Relaxed surfaces of SnZnGa2Ru4 (P4/mmm)

Miller indices refer to the conventional cell with roughly a = 4.3 Å, c = 6.1 Å. A slab's termination, or an adsorbate's site, needn't be the most stable one. Unless it was free, the lattice is the bulk crystal's, which may come from another functional.

A (100) slab (6 Ga, 12 Ru, 3 Sn and 3 Zn atoms, net moment 5.5 μB), relaxed in r2SCAN+rVV10 with the first 8 atoms held:
24
Lattice="4.3128 0 0 0 6.053 0 0 0 25.2019" pbc="T T F"
Ga 2.156 0 11.523
Ru 0 1.553 11.523
Ga 2.156 3.027 11.523
Ru 0 4.5 11.523
Sn 0 0 13.679
Ru 2.156 1.553 13.679
Zn 0 3.027 13.679
Ru 2.156 4.5 13.679
Ga 2.156 0 7.136
Ga 2.156 3.027 7.231
Ru 0 1.552 7.252
Ru 0 4.501 7.252
Sn 0 0 9.379
Ru 2.156 1.55 9.376
Zn 0 3.027 9.38
Ru 2.156 4.503 9.376
Ga 2.156 3.027 15.706
Ga 2.156 0 15.766
Ru 0 1.531 15.929
Ru 0 4.522 15.929
Ru 2.156 1.596 17.783
Ru 2.156 4.457 17.783
Zn 0 3.027 18.11
Sn 0 0 18.288

A (112) slab (10 Ga, 20 Ru, 5 Sn and 5 Zn atoms, net moment 10.6 μB), relaxed in r2SCAN+rVV10:
40
Lattice="6.0992 0 0 0 8.593 0 0 0 23.0692" pbc="T T F"
Sn 0 4.365 6.95
Zn 3.05 0.074 7.097
Ga 3.05 4.186 7.189
Ga 0 8.528 7.222
Ru 1.45 2.113 7.275
Ru 4.65 2.113 7.275
Ru 1.666 6.46 7.45
Ru 4.433 6.46 7.45
Ru 1.483 4.29 9.342
Ru 4.616 4.29 9.342
Ru 1.557 8.457 9.332
Ru 4.543 8.457 9.332
Ga 0 2.084 9.358
Sn 3.05 2.103 9.352
Zn 0 6.383 9.462
Ga 3.05 6.329 9.588
Ru 1.506 2.117 11.479
Ru 4.593 2.117 11.479
Ga 0 4.231 11.535
Zn 3.05 4.231 11.535
Sn 0 8.528 11.535
Ga 3.05 8.528 11.535
Ru 1.506 6.345 11.591
Ru 4.593 6.345 11.591
Ga 3.05 2.134 13.481
Zn 0 2.079 13.607
Ru 1.557 0.005 13.738
Ru 4.543 0.005 13.738
Ru 1.483 4.173 13.727
Ru 4.616 4.173 13.727
Ga 0 6.379 13.712
Sn 3.05 6.359 13.718
Ru 1.666 2.003 15.62
Ru 4.433 2.003 15.62
Ru 1.45 6.35 15.795
Ru 4.65 6.35 15.795
Ga 0 8.527 15.847
Ga 3.05 4.276 15.88
Zn 3.05 8.388 15.972
Sn 0 4.097 16.119

A (111) slab (16 Ga, 32 Ru, 8 Sn and 8 Zn atoms, net moment 14.9 μB), relaxed in r2SCAN+rVV10:
64
Lattice="6.0992 0 0 0 13.5557 0 0 0 25.3139" pbc="T T F"
Zn 0 2.345 7.35
Ga 3.05 2.25 7.542
Sn 3.05 11.842 8.063
Ru 1.439 0.404 8.194
Ru 4.66 0.404 8.194
Ru 1.805 7.571 8.236
Ru 4.294 7.571 8.236
Sn 0 5.489 8.269
Ga 0 11.802 8.407
Ga 3.05 5.304 8.568
Ru 1.478 3.388 9.141
Ru 4.621 3.388 9.141
Ru 1.614 9.921 9.188
Ru 4.485 9.921 9.188
Zn 3.05 1.396 10.018
Ga 0 1.381 10.091
Zn 0 8.091 10.074
Ga 3.05 8.069 10.363
Ru 1.611 12.846 10.52
Ru 4.488 12.846 10.52
Ru 1.496 6.063 10.56
Ru 4.603 6.063 10.56
Ga 0 4.02 11.243
Sn 3.05 4.011 11.242
Ga 3.05 10.724 11.185
Sn 0 10.77 11.163
Ru 1.531 1.976 12.03
Ru 4.568 1.976 12.03
Ru 1.473 8.744 12.154
Ru 4.626 8.744 12.154
Zn 0 13.521 12.596
Ga 3.05 0.002 12.663
Ga 0 6.693 12.651
Zn 3.05 6.73 12.718
Ru 1.576 11.506 13.16
Ru 4.523 11.506 13.16
Ru 1.519 4.719 13.284
Ru 4.581 4.719 13.284
Sn 0 2.684 14.072
Ga 3.05 2.675 14.071
Ga 0 9.527 14.129
Sn 3.05 9.481 14.151
Ru 1.553 0.632 14.754
Ru 4.546 0.632 14.754
Ru 1.439 7.405 14.794
Ru 4.661 7.405 14.794
Ga 0 12.182 14.951
Ga 3.05 5.314 15.223
Zn 3.05 12.16 15.24
Zn 0 5.299 15.296
Ru 1.435 10.33 16.125
Ru 4.664 10.33 16.125
Ru 1.572 3.307 16.173
Ru 4.527 3.307 16.173
Ga 0 1.392 16.746
Ga 3.05 8.449 16.907
Sn 3.05 1.206 17.045
Ru 1.611 6.291 17.12
Ru 4.489 6.291 17.12
Ru 1.244 12.68 17.078
Ru 4.855 12.68 17.078
Sn 0 8.408 17.251
Ga 0 4.445 17.772
Zn 3.05 4.351 17.964

A (001) slab (8 Ga, 16 Ru, 4 Sn and 4 Zn atoms, net moment 7.3 μB), relaxed in r2SCAN+rVV10:
32
Lattice="4.3128 0 0 0 8.6256 0 0 0 26.5261" pbc="T T F"
Sn 0 0.165 7.28
Ga 2.156 6.271 7.553
Ru 0 6.436 8.7
Ru 2.156 8.62 8.75
Ru 0 2.365 8.862
Ru 2.156 4.086 8.875
Zn 0 0.002 10.22
Ga 2.156 2.016 10.285
Zn 0 4.429 10.254
Ga 2.156 6.518 10.273
Ru 2.156 4.299 11.637
Ru 0 2.18 11.688
Ru 0 6.518 11.736
Ru 2.156 8.61 11.783
Sn 0 4.346 13.232
Sn 0 0.033 13.294
Ga 2.156 2.15 13.251
Ga 2.156 6.463 13.275
Ru 2.156 4.298 14.744
Ru 0 2.205 14.79
Ru 0 6.493 14.838
Ru 2.156 8.612 14.889
Ga 2.156 6.328 16.241
Zn 0 0.117 16.272
Ga 2.156 2.205 16.253
Zn 0 4.314 16.306
Ru 0 6.677 17.664
Ru 2.156 8.398 17.651
Ru 0 2.123 17.826
Ru 2.156 4.307 17.776
Ga 2.156 1.959 18.973
Sn 0 4.478 19.246
